Relaxed structures: Pbcn Mo2C(101) on R-3m NaYS2(0001)

2 cells of Mo2C(101) on 6 of NaYS2(0001), with [10-1] along [1-100]; the film is strained by −1.8% and −2.5% in the plane and +2.0% along its normal. The learned potential PET-MAD placed the film on the substrate, for up to three pairs of terminations. DFT then relaxed up to 6 Å on each side of the interface, with the rest of the substrate held and the rest of the film rigid, and the same atoms of each slab alone.

The interface (28 C, 56 Mo, 18 Na, 36 S and 18 Y atoms), relaxed in r2SCAN+rVV10:
156
Lattice="-5.9381 -3.4283 0 5.9381 -10.285 0 0 0 44.8" pbc="T T F"
Na 1.95 -10.302 6.673
Na -0.03 -6.873 6.673
Na -2.009 -3.445 6.673
S 1.964 -8.008 8.021
S -0.016 -4.58 8.021
S -1.995 -1.152 8.021
S 0.008 -11.421 8.083
S -1.971 -7.993 8.083
S -3.95 -4.564 8.083
Y 3.977 -9.134 9.534
Y 1.997 -5.706 9.534
Y 0.018 -2.277 9.534
Y -0.023 -9.155 9.6
Y -2.002 -5.727 9.6
Y -3.981 -2.298 9.6
S 2 -10.271 11.075
S 3.936 -6.869 11.078
S 0.021 -6.843 11.075
S -1.959 -3.414 11.075
S 1.956 -3.441 11.078
S -0.023 -0.012 11.078
Na 0 -11.428 12.853
Na -1.979 -8 12.853
Na 1.979 -8 12.853
Na -3.959 -4.571 12.853
Na 0 -4.571 12.853
Na -1.979 -1.143 12.853
S 0 -9.142 14.615
S 3.959 -9.142 14.615
S -1.979 -5.714 14.615
S 1.979 -5.714 14.615
S -3.959 -2.286 14.615
S 0 -2.286 14.615
Y 1.979 -10.285 16.131
Y 0 -6.857 16.131
Y 3.959 -6.857 16.131
Y -1.979 -3.428 16.131
Y 1.979 -3.428 16.131
Y 0 0 16.131
S 0 -11.428 17.646
S -1.979 -8 17.646
S 1.979 -8 17.646
S -3.959 -4.571 17.646
S 0 -4.571 17.646
S -1.979 -1.143 17.646
Na 0 -9.142 19.408
Na 3.959 -9.142 19.408
Na -1.979 -5.714 19.408
Na 1.979 -5.714 19.408
Na -3.959 -2.286 19.408
Na 0 -2.286 19.408
S -0.012 -0.018 21.112
S 1.974 -10.239 21.172
S 0.016 -6.801 21.221
S 3.907 -6.849 21.155
S -1.952 -3.457 21.199
S 1.913 -3.446 21.189
Y -0.03 -11.467 22.62
Y -2.016 -7.965 22.64
Y 3.949 -11.431 22.657
Y 1.988 -7.967 22.705
Y -3.99 -4.569 22.689
Y -0.006 -4.542 22.796
S -0.094 -9.136 24.001
S -2.026 -5.752 24.128
S -3.986 -2.302 24.093
S 4.009 -9.173 24.23
S -0.051 -2.18 24.283
S 2.023 -5.669 24.519
Na 1.805 -10.201 25.192
Na -0.038 -7.025 25.523
Na -1.957 -3.513 25.577
C -1.117 -10.926 26.899
C -4.085 -5.809 26.905
Mo 4.238 -9.479 26.991
Mo 2.96 -6.549 26.974
Mo 1.265 -4.376 26.995
Mo 0.015 -1.53 26.957
C -0.501 -5.296 27.139
C 2.542 -10.528 27.263
Mo -2.183 -6.3 27.545
Mo 0.768 -11.463 27.635
Mo -0.664 -9.046 27.75
Mo -3.688 -3.932 27.83
Mo 3.399 -11.659 28.724
Mo 1.858 -9.093 28.68
Mo 0.434 -6.485 28.671
Mo -1.09 -3.954 28.679
C 2.409 -7.106 28.861
C -0.558 -1.963 28.86
C -1.321 -7.508 28.995
C 1.641 -12.666 29.057
Mo 4.397 -7.677 29.186
Mo 2.81 -5.072 29.246
Mo 1.415 -2.556 29.192
Mo 5.754 -10.218 29.266
Mo 1.035 -11.302 30.476
Mo -0.466 -8.73 30.482
Mo -1.92 -6.168 30.46
Mo -3.427 -3.606 30.5
C 1.514 -9.272 30.74
C -1.447 -4.144 30.739
C -0.737 -12.31 30.763
C -3.692 -7.173 30.766
Mo 2.055 -7.288 31.007
Mo 0.5 -4.812 31.049
Mo -0.908 -2.156 31.03
Mo 3.462 -9.95 31.056
Mo -1.375 -10.969 32.238
Mo -4.343 -5.827 32.238
Mo 0.157 -13.492 32.259
Mo -2.812 -8.349 32.259
C 4.344 -11.103 32.537
C -0.84 -8.992 32.534
C 1.375 -5.96 32.537
C -3.809 -3.849 32.534
Mo 2.569 -12.112 32.804
Mo 1.145 -9.521 32.825
Mo -0.4 -6.97 32.804
Mo -1.825 -4.378 32.825
Mo 3.787 -9.763 34.035
Mo 2.219 -7.206 34.016
Mo 0.818 -4.62 34.035
Mo -0.75 -2.063 34.016
C 1.997 -10.747 34.294
C 4.2 -7.743 34.331
C -0.972 -5.604 34.294
C 1.231 -2.6 34.331
Mo 0.242 -11.782 34.566
Mo -1.224 -9.188 34.59
Mo -2.727 -6.64 34.566
Mo -4.193 -4.045 34.59
Mo 2.864 -11.902 35.83
Mo 1.332 -9.433 35.822
Mo -0.105 -6.76 35.83
Mo -1.637 -4.291 35.822
C 1.114 -12.949 36.078
C -1.855 -7.807 36.078
C 1.877 -7.421 36.082
C -1.092 -2.278 36.082
Mo 5.295 -10.531 36.314
Mo 2.326 -5.388 36.314
Mo 3.868 -7.936 36.417
Mo 0.899 -2.794 36.417
Mo -0.85 -9.106 37.367
Mo -3.82 -3.964 37.367
Mo 0.409 -11.572 37.489
Mo -2.56 -6.429 37.489
C 4.699 -9.252 37.909
C 1.73 -4.109 37.909
Mo 3.012 -10.3 37.958
Mo 1.376 -7.688 37.996
Mo 0.043 -5.158 37.958
Mo -1.593 -2.545 37.996
C 1.015 -9.69 38.17
C -1.954 -4.548 38.17

The strained slab of Pbcn Mo2C(101) alone (28 C and 56 Mo atoms), relaxed in r2SCAN+rVV10:
84
Lattice="-5.9381 -3.4283 0 5.9381 -10.285 0 0 0 25.6" pbc="T T F"
C -1.145 -10.942 7.107
C -4.114 -5.799 7.107
C 2.508 -10.49 7.391
Mo 4.229 -9.496 7.433
Mo 2.92 -6.695 7.35
C -0.461 -5.346 7.391
Mo 1.26 -4.354 7.433
Mo -0.049 -1.551 7.35
Mo 0.776 -11.374 7.827
Mo -2.193 -6.231 7.827
Mo -0.694 -9.043 7.99
Mo -3.663 -3.901 7.991
Mo 1.837 -9.069 8.936
Mo -1.133 -3.926 8.936
Mo 3.364 -11.623 8.981
Mo 0.395 -6.481 8.981
C 1.615 -12.653 9.241
C -1.354 -7.511 9.241
C 2.389 -7.097 9.233
C -0.58 -1.954 9.233
Mo 5.763 -10.199 9.539
Mo 4.402 -7.637 9.46
Mo 2.794 -5.057 9.539
Mo 1.433 -2.496 9.459
Mo 1.036 -11.299 10.733
Mo -0.485 -8.718 10.747
Mo -1.933 -6.157 10.733
Mo -3.454 -3.576 10.747
C -0.752 -12.29 11.033
C 1.494 -9.275 10.994
C -3.721 -7.148 11.032
C -1.475 -4.133 10.994
Mo 3.442 -9.933 11.333
Mo 2.032 -7.292 11.313
Mo 0.472 -4.79 11.333
Mo -0.937 -2.15 11.313
Mo 0.143 -13.472 12.528
Mo -1.388 -10.95 12.508
Mo -2.826 -8.33 12.528
Mo -4.357 -5.808 12.508
C 4.33 -11.084 12.807
C -0.854 -8.973 12.804
C 1.361 -5.941 12.807
C -3.823 -3.83 12.804
Mo 2.555 -12.093 13.074
Mo 1.131 -9.501 13.095
Mo -0.414 -6.95 13.074
Mo -1.838 -4.359 13.095
Mo 3.774 -9.744 14.304
Mo 2.205 -7.187 14.286
Mo 0.805 -4.601 14.304
Mo -0.764 -2.044 14.286
C 1.983 -10.727 14.564
C 4.186 -7.723 14.601
C -0.986 -5.585 14.564
C 1.217 -2.581 14.601
Mo 0.229 -11.763 14.835
Mo -2.74 -6.62 14.835
Mo -1.237 -9.168 14.86
Mo -4.206 -4.026 14.86
Mo 2.85 -11.883 16.1
Mo 1.318 -9.414 16.092
Mo -0.119 -6.74 16.1
Mo -1.651 -4.271 16.092
C 1.101 -12.93 16.348
C -1.868 -7.787 16.348
C 1.863 -7.401 16.352
C -1.105 -2.259 16.352
Mo 5.282 -10.512 16.584
Mo 2.313 -5.369 16.584
Mo 3.855 -7.917 16.687
Mo 0.885 -2.775 16.687
Mo -0.864 -9.087 17.636
Mo -3.833 -3.944 17.636
Mo 0.395 -11.553 17.759
Mo -2.574 -6.41 17.759
Mo 2.999 -10.281 18.228
C 4.685 -9.233 18.179
Mo 0.03 -5.139 18.228
C 1.716 -4.09 18.179
Mo 1.362 -7.668 18.266
Mo -1.607 -2.526 18.266
C 1.001 -9.671 18.439
C -1.968 -4.528 18.439

The interface (28 C, 56 Mo, 18 Na, 36 S and 18 Y atoms), relaxed in r2SCAN+rVV10:
156
Lattice="-5.9381 -3.4283 0 5.9381 -10.285 0 0 0 44.8" pbc="T T F"
Na 1.95 -10.302 6.539
Na -0.03 -6.873 6.539
Na -2.009 -3.445 6.539
S 0.008 -11.421 7.95
S -1.971 -7.993 7.95
S 1.964 -8.008 7.888
S -3.95 -4.564 7.95
S -0.016 -4.58 7.888
S -1.995 -1.152 7.888
Y 3.977 -9.134 9.401
Y 1.997 -5.706 9.401
Y 0.018 -2.277 9.401
Y -0.023 -9.155 9.467
Y -2.002 -5.727 9.467
Y -3.981 -2.298 9.467
S 2 -10.271 10.943
S 3.936 -6.869 10.944
S 0.021 -6.843 10.943
S -1.959 -3.414 10.943
S 1.956 -3.441 10.944
S -0.023 -0.012 10.944
Na 0 -11.428 12.72
Na -1.979 -8 12.72
Na 1.979 -8 12.72
Na -3.959 -4.571 12.72
Na 0 -4.571 12.72
Na -1.979 -1.143 12.72
S 0 -9.142 14.482
S 3.959 -9.142 14.482
S -1.979 -5.714 14.482
S 1.979 -5.714 14.482
S -3.959 -2.286 14.482
S 0 -2.286 14.482
Y 1.979 -10.285 15.998
Y 0 -6.857 15.998
Y 3.959 -6.857 15.998
Y -1.979 -3.428 15.998
Y 1.979 -3.428 15.998
Y 0 0 15.998
S 0 -11.428 17.513
S -1.979 -8 17.513
S 1.979 -8 17.513
S -3.959 -4.571 17.513
S 0 -4.571 17.513
S -1.979 -1.143 17.513
Na 0 -9.142 19.275
Na 3.959 -9.142 19.275
Na -1.979 -5.714 19.275
Na 1.979 -5.714 19.275
Na -3.959 -2.286 19.275
Na 0 -2.286 19.275
S 3.974 -6.909 20.947
S 0.067 -6.823 21.009
S 1.925 -3.417 20.973
S 2.05 -10.296 21.109
S -2.026 -3.435 21.134
S -0.045 -0.026 21.076
Y -1.988 -8.018 22.374
Y -0.013 -11.442 22.538
Y 2.045 -7.967 22.533
Y -4.04 -4.628 22.574
Y 0 -4.557 22.553
Y -1.95 -1.155 22.687
S -0.039 -9.105 23.819
S -2.08 -5.892 24.035
S 2.108 -5.637 24.041
S 1.893 -12.583 24.112
S -0.002 -2.352 24.127
S 4.139 -9.112 24.354
Na 0.076 -6.88 25.176
Na 1.775 -10.065 25.34
Na -2.043 -3.673 25.435
Mo 0.347 -12.864 26.206
Mo -2.775 -7.715 26.177
C 3.263 -11.207 27.221
Mo 3.917 -9.284 27.198
C -1.876 -9.098 27.329
C 0.301 -6.058 27.321
Mo 0.937 -4.13 27.276
Mo 2.281 -6.756 27.424
C -4.817 -4 27.362
Mo -0.693 -1.617 27.406
Mo -0.207 -8.013 27.932
Mo 1.32 -10.88 27.988
Mo -1.638 -5.682 27.954
Mo -3.172 -2.857 27.965
Mo 0.174 -13.004 28.997
Mo -1.415 -10.378 28.971
Mo -2.776 -7.839 28.998
Mo -4.362 -5.242 29
C 4.14 -8.999 29.233
C 0.447 -9.481 29.262
C -2.508 -4.33 29.278
C 1.178 -3.866 29.272
Mo 3.612 -10.994 29.525
Mo 2.189 -8.383 29.539
Mo 0.634 -5.858 29.568
Mo -0.774 -3.227 29.563
Mo -0.438 -8.268 30.732
Mo -3.406 -3.109 30.749
Mo 1.068 -10.796 30.768
Mo -1.893 -5.651 30.763
C 1.321 -7.218 31.049
C -1.648 -2.061 31.045
C 0.564 -12.782 31.07
C -2.396 -7.643 31.069
Mo 4.512 -8.812 31.335
Mo 3.127 -6.241 31.336
Mo 0.16 -1.092 31.342
Mo 1.554 -3.68 31.359
Mo 3.443 -11.128 32.543
Mo 0.474 -5.986 32.543
Mo 1.893 -8.573 32.564
Mo -1.076 -3.43 32.564
C 1.464 -10.602 32.839
C 3.669 -7.576 32.842
C -1.505 -5.46 32.839
C 0.7 -2.434 32.842
Mo 0.929 -12.585 33.13
Mo -0.508 -9.972 33.109
Mo -2.04 -7.442 33.13
Mo -3.477 -4.829 33.109
Mo 4.335 -8.935 34.307
Mo 2.796 -6.439 34.35
Mo 1.366 -3.792 34.307
Mo -0.173 -1.297 34.35
C 3.803 -10.914 34.624
C -1.41 -8.793 34.63
C 0.834 -5.772 34.624
C -4.379 -3.651 34.63
Mo 1.823 -10.356 34.889
Mo 0.359 -7.789 34.862
Mo -1.146 -5.214 34.889
Mo -2.61 -2.647 34.862
Mo 0.681 -12.704 36.168
Mo -0.841 -10.142 36.155
Mo -2.288 -7.562 36.168
Mo -3.81 -4.999 36.155
C 0.96 -9.142 36.373
C -2.009 -4 36.373
C 4.659 -8.719 36.481
Mo 2.726 -8.107 36.549
C 1.69 -3.576 36.481
Mo -0.243 -2.964 36.549
Mo 4.136 -10.688 36.669
Mo 1.167 -5.545 36.669
Mo 1.589 -10.708 37.636
Mo -1.38 -5.565 37.636
Mo 0.197 -7.861 37.775
Mo -2.772 -2.718 37.775
C 1.97 -6.94 38.123
C -0.999 -1.798 38.123
Mo -2.233 -9.361 38.203
Mo -5.202 -4.219 38.203
C 1.151 -12.56 38.32
C -1.818 -7.418 38.32

The strained slab of Pbcn Mo2C(101) alone (28 C and 56 Mo atoms), relaxed in r2SCAN+rVV10:
84
Lattice="-5.9381 -3.4283 0 5.9381 -10.285 0 0 0 25.6" pbc="T T F"
Mo 0.209 -12.585 6.857
Mo -2.76 -7.443 6.857
C 3.284 -11.273 7.535
C 0.315 -6.13 7.535
Mo 3.76 -9.289 7.678
C -1.886 -9.08 7.682
Mo 0.791 -4.146 7.678
C -4.855 -3.937 7.682
Mo 2.278 -6.751 7.776
Mo -0.691 -1.609 7.776
Mo 1.382 -10.821 8.335
Mo -0.192 -8.023 8.297
Mo -1.587 -5.679 8.335
Mo -3.161 -2.881 8.297
Mo -1.378 -10.407 9.303
Mo -4.347 -5.265 9.303
Mo 0.167 -13.016 9.387
Mo -2.802 -7.873 9.387
C 0.448 -9.475 9.652
C 4.123 -9.021 9.674
C -2.521 -4.333 9.652
C 1.154 -3.879 9.674
Mo 2.186 -8.357 9.926
Mo -0.783 -3.215 9.926
Mo 3.586 -11.03 9.956
Mo 0.617 -5.888 9.956
Mo 1.072 -10.792 11.149
Mo -0.443 -8.271 11.132
Mo -1.897 -5.649 11.149
Mo -3.412 -3.129 11.132
C 1.318 -7.217 11.443
C -1.65 -2.075 11.443
C 0.564 -12.784 11.47
C -2.405 -7.641 11.47
Mo 4.512 -8.824 11.739
Mo 3.134 -6.254 11.732
Mo 1.543 -3.681 11.739
Mo 0.165 -1.112 11.732
Mo 3.434 -11.137 12.936
Mo 0.465 -5.994 12.936
Mo 1.884 -8.582 12.956
Mo -1.085 -3.439 12.956
C 1.455 -10.611 13.232
C 3.66 -7.585 13.235
C -1.514 -5.468 13.232
C 0.69 -2.443 13.235
Mo 0.92 -12.594 13.522
Mo -0.517 -9.981 13.502
Mo -2.049 -7.451 13.522
Mo -3.486 -4.838 13.502
Mo 4.326 -8.944 14.699
Mo 2.787 -6.448 14.742
Mo 1.357 -3.801 14.699
Mo -0.182 -1.306 14.742
C 3.793 -10.923 15.016
C -1.42 -8.802 15.022
C 0.824 -5.781 15.016
C -4.389 -3.66 15.022
Mo 1.814 -10.365 15.282
Mo 0.35 -7.798 15.255
Mo -1.155 -5.223 15.282
Mo -2.619 -2.655 15.255
Mo -0.85 -10.151 16.548
Mo -3.819 -5.008 16.548
Mo 0.672 -12.713 16.561
Mo -2.297 -7.571 16.561
C 0.951 -9.151 16.765
C -2.018 -4.008 16.765
C 4.65 -8.728 16.874
Mo 2.717 -8.115 16.941
C 1.681 -3.585 16.874
Mo -0.252 -2.973 16.941
Mo 4.127 -10.696 17.062
Mo 1.158 -5.554 17.062
Mo 1.58 -10.717 18.029
Mo -1.389 -5.574 18.029
Mo 0.188 -7.87 18.167
Mo -2.781 -2.727 18.167
C 1.961 -6.949 18.515
C -1.008 -1.806 18.515
Mo -2.242 -9.37 18.595
Mo -5.211 -4.228 18.595
C 1.142 -12.569 18.712
C -1.827 -7.427 18.712

The interface (28 C, 56 Mo, 18 Na, 36 S and 18 Y atoms), relaxed in r2SCAN+rVV10:
156
Lattice="-5.9381 -3.4283 0 5.9381 -10.285 0 0 0 46.08" pbc="T T F"
Na 1.95 -10.302 7.133
Na -0.03 -6.873 7.133
Na -2.009 -3.445 7.133
S 0.008 -11.421 8.543
S -1.971 -7.993 8.543
S 1.964 -8.008 8.482
S -3.95 -4.564 8.543
S -0.016 -4.58 8.482
S -1.995 -1.152 8.482
Y 3.977 -9.134 9.995
Y 1.997 -5.706 9.995
Y 0.018 -2.277 9.995
Y -0.023 -9.155 10.061
Y -2.002 -5.727 10.061
Y -3.981 -2.298 10.061
S 2 -10.271 11.536
S 3.936 -6.869 11.538
S 0.021 -6.843 11.536
S -1.959 -3.414 11.536
S 1.956 -3.441 11.538
S -0.023 -0.012 11.538
Na 0 -11.428 13.314
Na -1.979 -8 13.314
Na 1.979 -8 13.314
Na -3.959 -4.571 13.314
Na 0 -4.571 13.314
Na -1.979 -1.143 13.314
S 0 -9.142 15.076
S 3.959 -9.142 15.076
S -1.979 -5.714 15.076
S 1.979 -5.714 15.076
S -3.959 -2.286 15.076
S 0 -2.286 15.076
Y 1.979 -10.285 16.591
Y 0 -6.857 16.591
Y 3.959 -6.857 16.591
Y -1.979 -3.428 16.591
Y 1.979 -3.428 16.591
Y 0 0 16.591
S 0 -11.428 18.107
S -1.979 -8 18.107
S 1.979 -8 18.107
S -3.959 -4.571 18.107
S 0 -4.571 18.107
S -1.979 -1.143 18.107
Na 0 -9.142 19.869
Na 3.959 -9.142 19.869
Na -1.979 -5.714 19.869
Na 1.979 -5.714 19.869
Na -3.959 -2.286 19.869
Na 0 -2.286 19.869
S -1.952 -10.273 21.486
S 2.036 -10.358 21.591
S -0.004 -6.755 21.578
S 1.914 -3.382 21.688
S 0.023 -0.106 21.703
S -2.013 -3.466 21.834
Y 2.012 -7.975 22.925
Y -1.986 -7.986 23.043
Y -0.024 -11.46 23.052
Y -3.992 -4.641 23.325
Y 0.034 -4.58 23.312
Y -1.959 -1.149 23.273
S -0.015 -9.139 24.328
S 3.938 -9.049 24.542
S 2.111 -5.689 24.639
S -1.906 -5.868 24.744
S 1.862 -12.564 24.771
S -0.051 -2.304 24.945
Na 1.883 -9.922 25.794
Na 0.835 -7.451 26.006
Na -2.204 -3.651 26.309
C -0.468 -11.406 27.236
Mo 1.354 -12.143 27.286
Mo -1.691 -6.614 27.31
C -3.672 -6.215 27.259
C 0.103 -5.719 27.374
C 3.071 -11.092 27.451
Mo 1.882 -4.845 27.629
Mo 4.765 -9.96 27.749
Mo 0.457 -2.188 27.651
Mo 3.595 -7.45 27.842
Mo 2.268 -9.615 28.854
Mo 0.699 -7.085 28.907
Mo -0.67 -4.441 28.856
C 0.315 -9.113 29.031
Mo -2.247 -1.958 29.007
C 2.549 -6.098 29.061
C -2.651 -3.971 29.063
C -0.425 -0.977 29.116
Mo -3.176 -5.939 29.347
Mo -0.197 -11.099 29.368
Mo -1.61 -8.484 29.389
Mo -4.596 -3.384 29.402
Mo 4.627 -10.061 30.633
Mo 3.149 -7.423 30.599
Mo 1.666 -4.928 30.594
Mo 0.2 -2.294 30.623
C 0.458 -12.46 30.882
C 2.647 -9.438 30.881
C -2.506 -7.293 30.85
C -0.305 -4.293 30.905
Mo 2.243 -11.476 31.187
Mo 0.672 -8.932 31.199
Mo -0.711 -6.331 31.174
Mo -2.294 -3.806 31.215
Mo -0.411 -11.22 32.378
Mo -1.967 -8.66 32.375
Mo -3.376 -6.097 32.379
Mo -4.926 -3.524 32.392
C -0.179 -7.661 32.687
C 3.554 -7.258 32.684
C -3.147 -2.518 32.687
C 0.586 -2.116 32.684
Mo 3.02 -9.241 32.975
Mo 1.583 -6.628 32.954
Mo 0.051 -4.099 32.975
Mo -1.386 -1.486 32.954
Mo 1.912 -11.641 34.182
Mo 0.478 -9.021 34.158
Mo -1.057 -6.499 34.182
Mo -2.491 -3.878 34.158
C -0.061 -11.007 34.442
C -3.03 -5.865 34.442
C 3.664 -10.586 34.451
C 0.695 -5.444 34.451
Mo 5.45 -9.604 34.747
Mo 2.481 -4.461 34.747
Mo 3.91 -7.038 34.762
Mo 0.941 -1.896 34.762
Mo 2.834 -9.343 35.956
Mo 1.248 -6.755 35.983
Mo -0.135 -4.2 35.956
Mo -1.721 -1.613 35.983
C 0.826 -8.791 36.212
C -2.143 -3.649 36.212
C 3.077 -5.815 36.262
C 0.108 -0.672 36.262
Mo 0.375 -10.811 36.503
Mo -1.151 -8.129 36.55
Mo -2.594 -5.668 36.503
Mo -4.12 -2.987 36.55
Mo 5.114 -9.681 37.617
Mo 3.732 -7.262 37.644
Mo 2.145 -4.539 37.617
Mo 0.763 -2.12 37.644
C 0.971 -12.235 38.18
Mo 2.779 -11.227 38.153
C 3.172 -9.183 38.22
Mo 1.222 -8.642 38.2
C -1.998 -7.092 38.18
Mo -0.19 -6.085 38.153
C 0.203 -4.041 38.22
Mo -1.747 -3.499 38.2
Mo -0.029 -10.711 39.026
Mo -2.998 -5.568 39.026

The strained slab of Pbcn Mo2C(101) alone (28 C and 56 Mo atoms), relaxed in r2SCAN+rVV10:
84
Lattice="-5.9381 -3.4283 0 5.9381 -10.285 0 0 0 25.6" pbc="T T F"
C -0.596 -11.456 6.835
C -3.565 -6.314 6.835
Mo 1.33 -11.952 7.049
Mo -1.639 -6.81 7.049
C 3.1 -11.003 7.068
C 0.131 -5.86 7.068
Mo 4.805 -9.971 7.458
Mo 3.543 -7.433 7.547
Mo 1.836 -4.829 7.458
Mo 0.574 -2.29 7.547
Mo 2.278 -9.644 8.538
Mo -0.691 -4.501 8.538
Mo 0.757 -7.146 8.584
Mo -2.212 -2.004 8.584
C 0.326 -9.14 8.764
C 2.554 -6.125 8.831
C -2.643 -3.997 8.764
C -0.415 -0.982 8.831
Mo -0.18 -11.113 8.977
Mo -3.149 -5.971 8.977
Mo -1.609 -8.51 9.063
Mo -4.578 -3.368 9.063
Mo 4.642 -10.087 10.307
Mo 3.147 -7.459 10.322
Mo 1.673 -4.945 10.307
Mo 0.178 -2.316 10.322
C 0.468 -12.455 10.545
C -2.501 -7.312 10.545
C 2.662 -9.467 10.58
C -0.307 -4.325 10.58
Mo 2.265 -11.504 10.863
Mo 0.685 -8.955 10.9
Mo -0.704 -6.362 10.863
Mo -2.284 -3.813 10.9
Mo -0.399 -11.244 12.066
Mo -1.96 -8.676 12.082
Mo -3.368 -6.102 12.066
Mo -4.929 -3.534 12.082
C -0.174 -7.681 12.379
C 3.559 -7.279 12.376
C -3.143 -2.539 12.379
C 0.59 -2.136 12.376
Mo 1.588 -6.649 12.646
Mo -1.381 -1.506 12.646
Mo 3.025 -9.262 12.667
Mo 0.056 -4.119 12.667
Mo 0.483 -9.041 13.85
Mo -2.486 -3.899 13.85
Mo 1.917 -11.662 13.874
Mo -1.052 -6.519 13.874
C -0.056 -11.028 14.134
C 3.669 -10.607 14.143
C -3.025 -5.885 14.134
C 0.7 -5.464 14.143
Mo 5.455 -9.624 14.439
Mo 2.486 -4.481 14.439
Mo 3.915 -7.059 14.454
Mo 0.946 -1.916 14.454
Mo 2.839 -9.363 15.648
Mo -0.129 -4.221 15.648
Mo 1.253 -6.776 15.675
Mo -1.716 -1.633 15.675
C 0.831 -8.812 15.904
C -2.138 -3.669 15.904
C 3.082 -5.835 15.954
C 0.113 -0.693 15.954
Mo 0.38 -10.831 16.195
Mo -1.146 -8.15 16.242
Mo -2.589 -5.689 16.195
Mo -4.115 -3.007 16.242
Mo 5.119 -9.701 17.309
Mo 3.737 -7.283 17.336
Mo 2.15 -4.559 17.309
Mo 0.768 -2.14 17.336
Mo 2.784 -11.248 17.845
Mo -0.185 -6.105 17.845
C 0.976 -12.255 17.872
C 3.177 -9.204 17.912
Mo 1.227 -8.662 17.892
C -1.993 -7.113 17.872
C 0.208 -4.061 17.912
Mo -1.742 -3.519 17.892
Mo -0.024 -10.731 18.718
Mo -2.993 -5.589 18.718
